Relaxed surfaces of CrTi2N3 (P4/nmm)

Miller indices refer to the conventional cell with roughly a = 3.0 Å, c = 12.6 Å. A slab's termination, or an adsorbate's site, needn't be the most stable one. Unless it was free, the lattice is the bulk crystal's, which may come from another functional.

A (001) slab (4 Cr, 12 N and 8 Ti atoms), relaxed in r2SCAN with the first 8 atoms held:
24
Lattice="4.2088 0 0 0 4.215 0 0 0 25.1743" pbc="T T F"
N 0 1.054 11.476
Cr 2.104 1.054 11.486
Cr 0 3.161 11.486
N 2.104 3.161 11.476
Ti 0 1.054 13.574
N 2.104 1.054 13.567
N 0 3.161 13.567
Ti 2.104 3.161 13.574
N 0 1.054 7.321
N 2.104 3.161 7.321
Ti 2.104 1.054 7.486
Ti 0 3.161 7.486
Cr 0 1.054 9.449
N 2.104 1.054 9.43
N 0 3.161 9.43
Cr 2.104 3.161 9.449
N 0 1.054 15.695
Ti 2.104 1.054 15.692
Ti 0 3.161 15.692
N 2.104 3.161 15.695
Ti 0 1.054 17.692
Ti 2.104 3.161 17.692
N 2.104 1.054 17.866
N 0 3.161 17.866

A (001) slab (4 Cr, 12 N and 8 Ti atoms), relaxed in r2SCAN with the first 8 atoms held:
24
Lattice="4.2088 0 0 0 4.215 0 0 0 25.1983" pbc="T T F"
Ti 0 1.054 11.486
N 2.104 1.054 11.479
N 0 3.161 11.479
Ti 2.104 3.161 11.486
N 0 1.054 13.591
Ti 2.104 1.054 13.628
Ti 0 3.161 13.628
N 2.104 3.161 13.591
Cr 0 1.054 7.399
N 2.104 1.054 7.369
N 0 3.161 7.369
Cr 2.104 3.161 7.399
N 0 1.054 9.365
Cr 2.104 1.054 9.388
Cr 0 3.161 9.388
N 2.104 3.161 9.365
Ti 0 1.054 15.688
N 2.104 1.054 15.74
N 0 3.161 15.74
Ti 2.104 3.161 15.688
Ti 2.104 1.054 17.716
Ti 0 3.161 17.716
N 0 1.054 17.887
N 2.104 3.161 17.887

A (110) slab (12 Cr, 36 N and 24 Ti atoms), relaxed in r2SCAN:
72
Lattice="4.215 0 0 0 12.5787 0 0 0 25.222" pbc="T T F"
Cr 3.161 1.04 7.341
N 1.054 1.056 7.33
N 3.161 3.136 7.314
N 1.054 5.227 7.29
N 3.161 7.352 7.29
N 1.054 9.442 7.314
Cr 1.054 11.538 7.341
N 3.161 11.523 7.33
Ti 1.054 3.061 7.449
Ti 3.161 9.518 7.449
Ti 3.161 5.23 7.457
Ti 1.054 7.349 7.457
Cr 1.054 1 9.423
N 1.054 3.093 9.426
N 3.161 5.202 9.432
N 1.054 7.377 9.432
N 3.161 9.486 9.426
Cr 3.161 11.578 9.423
N 3.161 1.016 9.489
Ti 3.161 3.06 9.46
Ti 1.054 5.265 9.462
Ti 3.161 7.313 9.462
Ti 1.054 9.518 9.46
N 1.054 11.563 9.489
N 1.054 1.022 11.542
Ti 1.054 3.094 11.538
Ti 3.161 5.258 11.525
Ti 1.054 7.321 11.525
Ti 3.161 9.485 11.538
N 3.161 11.557 11.542
Cr 3.161 1.016 11.574
N 3.161 3.101 11.576
N 1.054 5.21 11.579
N 3.161 7.369 11.579
N 1.054 9.477 11.576
Cr 1.054 11.563 11.574
Cr 1.054 1.016 13.648
N 1.054 3.101 13.646
N 3.161 5.21 13.644
N 1.054 7.369 13.644
N 3.161 9.478 13.646
Cr 3.161 11.563 13.648
N 3.161 1.022 13.68
Ti 3.161 3.094 13.684
Ti 1.054 5.258 13.697
Ti 3.161 7.321 13.697
Ti 1.054 9.485 13.684
N 1.054 11.557 13.68
N 1.054 1.016 15.733
N 3.161 11.563 15.733
Cr 3.161 1 15.799
Ti 1.054 3.061 15.762
N 3.161 3.093 15.796
N 1.054 5.202 15.79
Ti 3.161 5.266 15.76
Ti 1.054 7.313 15.76
N 3.161 7.377 15.79
N 1.054 9.486 15.796
Ti 3.161 9.518 15.762
Cr 1.054 11.578 15.799
Ti 3.161 3.061 17.773
Ti 1.054 5.23 17.765
Ti 3.161 7.349 17.765
Ti 1.054 9.518 17.773
Cr 1.054 1.04 17.88
N 3.161 1.056 17.893
N 1.054 3.136 17.908
N 3.161 5.227 17.932
N 1.054 7.352 17.932
N 3.161 9.442 17.908
N 1.054 11.523 17.893
Cr 3.161 11.538 17.88

A (111) slab (20 Cr, 60 N and 40 Ti atoms), relaxed in r2SCAN:
120
Lattice="4.215 0 0 0 25.5071 0 0 0 24.7432" pbc="T T F"
Cr 1.054 1.22 7.394
N 3.161 1.24 7.359
N 1.054 13.993 7.359
Cr 3.161 13.973 7.394
N 1.054 3.215 7.65
N 3.161 15.968 7.65
Ti 3.161 3.105 7.776
Ti 1.054 15.859 7.776
N 3.161 5.254 7.997
N 1.054 18.008 7.997
Ti 1.054 5.22 8.16
Ti 3.161 17.974 8.16
N 1.054 7.309 8.35
N 3.161 20.062 8.35
Ti 3.161 7.29 8.523
Ti 1.054 20.043 8.523
N 3.161 9.326 8.732
N 1.054 22.079 8.732
Ti 1.054 9.345 8.872
Ti 3.161 22.098 8.872
Cr 3.161 11.311 9.099
N 1.054 11.354 9.105
Cr 1.054 24.064 9.099
N 3.161 24.107 9.105
Cr 3.161 0.593 9.286
Cr 1.054 13.347 9.286
N 1.054 0.643 9.364
N 3.161 13.396 9.364
N 3.161 2.739 9.732
N 1.054 15.492 9.732
Ti 1.054 2.711 9.764
Ti 3.161 15.465 9.764
N 1.054 4.814 10.113
Ti 3.161 4.888 10.126
Ti 1.054 17.642 10.126
N 3.161 17.568 10.113
Ti 1.054 6.879 10.482
N 3.161 6.949 10.494
Ti 3.161 19.632 10.482
N 1.054 19.703 10.494
N 1.054 9.019 10.834
N 3.161 21.772 10.834
Ti 3.161 9.039 10.881
Ti 1.054 21.792 10.881
Cr 1.054 11.082 11.17
N 3.161 11.052 11.215
N 1.054 23.806 11.215
Cr 3.161 23.836 11.17
Cr 1.054 0.312 11.453
N 3.161 0.313 11.461
N 1.054 13.067 11.461
Cr 3.161 13.066 11.453
Ti 3.161 2.341 11.803
N 1.054 2.364 11.813
Ti 1.054 15.095 11.803
N 3.161 15.118 11.813
N 3.161 4.434 12.176
Ti 1.054 4.486 12.177
N 1.054 17.188 12.176
Ti 3.161 17.239 12.177
Ti 3.161 6.531 12.566
N 1.054 6.583 12.567
Ti 1.054 19.285 12.566
N 3.161 19.336 12.567
Ti 1.054 8.676 12.94
N 3.161 8.653 12.93
N 1.054 21.407 12.93
Ti 3.161 21.43 12.94
N 1.054 10.704 13.282
Cr 3.161 10.705 13.29
Cr 1.054 23.458 13.29
N 3.161 23.458 13.282
N 3.161 12.719 13.528
N 1.054 25.472 13.528
Cr 1.054 12.689 13.573
Cr 3.161 25.442 13.573
Ti 1.054 1.979 13.862
N 3.161 1.999 13.909
Ti 3.161 14.732 13.862
N 1.054 14.752 13.909
N 1.054 4.068 14.249
N 3.161 16.822 14.249
Ti 3.161 4.138 14.261
Ti 1.054 16.892 14.261
Ti 1.054 6.129 14.618
N 3.161 6.203 14.631
Ti 3.161 18.883 14.618
N 1.054 18.957 14.631
N 1.054 8.278 15.011
Ti 3.161 8.306 14.979
N 3.161 21.032 15.011
Ti 1.054 21.059 14.979
N 3.161 10.375 15.379
N 1.054 23.128 15.379
Cr 1.054 10.424 15.457
Cr 3.161 23.178 15.457
N 1.054 12.417 15.638
Cr 3.161 12.46 15.644
Cr 1.054 25.214 15.644
N 3.161 25.171 15.638
Ti 3.161 1.673 15.871
Ti 1.054 14.426 15.871
N 1.054 1.692 16.012
N 3.161 14.445 16.012
Ti 1.054 3.728 16.22
Ti 3.161 16.481 16.22
N 3.161 3.708 16.393
N 1.054 16.462 16.393
Ti 3.161 5.797 16.583
Ti 1.054 18.551 16.583
N 1.054 5.763 16.746
N 3.161 18.517 16.746
Ti 1.054 7.912 16.967
Ti 3.161 20.666 16.967
N 3.161 7.803 17.093
N 1.054 20.556 17.093
Cr 3.161 9.798 17.349
Cr 1.054 22.551 17.349
N 1.054 9.778 17.384
N 3.161 22.531 17.384

A (112) slab (12 Cr, 36 N and 24 Ti atoms), relaxed in r2SCAN:
72
Lattice="4.215 0 0 0 13.2642 0 0 0 28.0261" pbc="T T F"
N 3.161 1.171 7.4
Cr 1.054 1.173 7.555
N 1.054 3.048 8.018
Ti 3.161 2.956 8.152
N 3.161 5.053 8.661
Ti 1.054 5.005 8.832
Cr 3.161 0.223 9.242
N 1.054 0.427 9.318
N 1.054 7.028 9.334
Ti 3.161 6.977 9.498
N 3.161 2.379 10.026
N 3.161 8.962 10.004
Ti 1.054 2.31 10.067
Ti 1.054 8.964 10.16
Cr 3.161 10.894 10.602
N 1.054 4.33 10.691
N 1.054 10.897 10.713
Ti 3.161 4.377 10.751
Cr 1.054 12.828 11.228
N 3.161 12.881 11.257
Ti 1.054 6.291 11.39
N 3.161 6.373 11.382
Ti 3.161 1.578 11.94
N 1.054 1.589 11.995
N 1.054 8.343 12.049
Ti 3.161 8.372 12.094
N 3.161 3.608 12.692
Ti 1.054 3.68 12.66
Cr 1.054 10.316 12.69
N 3.161 10.276 12.762
N 1.054 12.23 13.283
Cr 3.161 12.227 13.287
Ti 3.161 5.634 13.35
N 1.054 5.664 13.402
N 3.161 0.936 13.949
Ti 1.054 0.907 13.954
Ti 1.054 7.683 14.074
N 3.161 7.655 14.078
N 1.054 2.927 14.626
Ti 3.161 2.957 14.677
N 1.054 9.625 14.744
Cr 3.161 9.628 14.741
N 3.161 4.983 15.335
Cr 1.054 11.539 15.337
N 3.161 11.579 15.266
Ti 1.054 4.911 15.368
Ti 3.161 0.219 15.934
N 1.054 0.248 15.978
N 1.054 7.002 16.032
Ti 3.161 7.013 16.088
N 3.161 2.217 16.646
Ti 1.054 2.3 16.638
Cr 1.054 9.027 16.8
N 3.161 8.974 16.771
Ti 3.161 4.214 17.276
N 1.054 4.26 17.336
N 1.054 10.958 17.314
Cr 3.161 10.961 17.425
Ti 1.054 12.891 17.868
N 3.161 6.212 18.002
Ti 1.054 6.281 17.961
N 3.161 12.892 18.024
Ti 3.161 1.614 18.529
N 1.054 1.563 18.693
N 1.054 8.164 18.709
Cr 3.161 8.368 18.785
Ti 1.054 3.586 19.196
N 3.161 3.538 19.366
Ti 3.161 5.634 19.875
N 1.054 5.543 20.009
Cr 1.054 7.418 20.473
N 3.161 7.419 20.628
